Relaxed crystal structures

MgCo3 (Cmcm), relaxed in r2SCAN:
{"group": "Cmcm", "cell": {"a": 5.15, "b": 9.786, "c": 4.128}, "sites": [["Mg", "4c", 0, 0.2003, 0.25], ["Co", "4c", 0, 0.6136, 0.25], ["Co", "8g", 0.222, 0.9321, 0.25]]}

LiCo2Ni (Immm), relaxed in r2SCAN:
{"group": "Immm", "cell": {"a": 12.619, "b": 17.536, "c": 2.49}, "sites": [["Li", "4e", 0.215, 0, 0], ["Li", "8n", 0.4043, 0.4001, 0], ["Ni", "4g", 0, 0.2053, 0], ["Ni", "8n", 0.195, 0.3966, 0], ["Co", "4e", 0.4041, 0, 0], ["Co", "8n", 0.2029, 0.2008, 0], ["Co", "4g", 0, 0.3993, 0], ["Co", "8n", 0.4003, 0.2019, 0]]}

Fe2CoSn (Cmcm), relaxed in r2SCAN:
{"group": "Cmcm", "cell": {"a": 5.461, "b": 9.654, "c": 4.278}, "sites": [["Sn", "4c", 0, 0.33, 0.25], ["Co", "4c", 0, 0.8473, 0.25], ["Fe", "8g", 0.2226, 0.0725, 0.25]]}

MnFeCoSb (P21/m), relaxed in r2SCAN:
{"group": "P2_1/m", "cell": {"a": 5.584, "b": 4.405, "c": 5.628, "beta": 121.15}, "sites": [["Sb", "2e", 0.3363, 0.25, 0.6782], ["Mn", "2e", 0.8274, 0.25, 0.666], ["Fe", "2e", 0.2785, 0.25, 0.1381], ["Co", "2e", 0.8527, 0.25, 0.1501]]}

Fe2CoPb (Cmcm), relaxed in r2SCAN:
{"group": "Cmcm", "cell": {"a": 5.682, "b": 10.098, "c": 4.268}, "sites": [["Pb", "4c", 0, 0.3298, 0.25], ["Co", "4c", 0, 0.8581, 0.25], ["Fe", "8g", 0.2111, 0.069, 0.25]]}

Co2FeTl (Cmcm), relaxed in r2SCAN:
{"group": "Cmcm", "cell": {"a": 5.662, "b": 9.568, "c": 4.246}, "sites": [["Tl", "4c", 0, 0.3356, 0.25], ["Fe", "4c", 0, 0.8635, 0.25], ["Co", "8g", 0.2227, 0.0758, 0.25]]}

CaCo3 (Cmcm), relaxed in r2SCAN:
{"group": "Cmcm", "cell": {"a": 5.191, "b": 12.817, "c": 3.936}, "sites": [["Ca", "4c", 0, 0.21, 0.25], ["Co", "4c", 0, 0.5866, 0.25], ["Co", "8g", 0.2292, 0.9428, 0.25]]}

Mn3Co3Bi2 (P-6m2), relaxed in r2SCAN:
{"group": "P-6m2", "cell": {"a": 6.06, "c": 4.338}, "sites": [["Bi", "1c", "1/3", "2/3", 0], ["Bi", "1f", "2/3", "1/3", 0.5], ["Mn", "3j", 0.8454, 0.1546, 0], ["Co", "3k", 0.1305, 0.8695, 0.5]]}

Fe2CoGe (Cmcm), relaxed in r2SCAN:
{"group": "Cmcm", "cell": {"a": 5.139, "b": 9.041, "c": 4.192}, "sites": [["Ge", "4c", 0, 0.3312, 0.25], ["Co", "4c", 0, 0.8303, 0.25], ["Fe", "8g", 0.2389, 0.0778, 0.25]]}
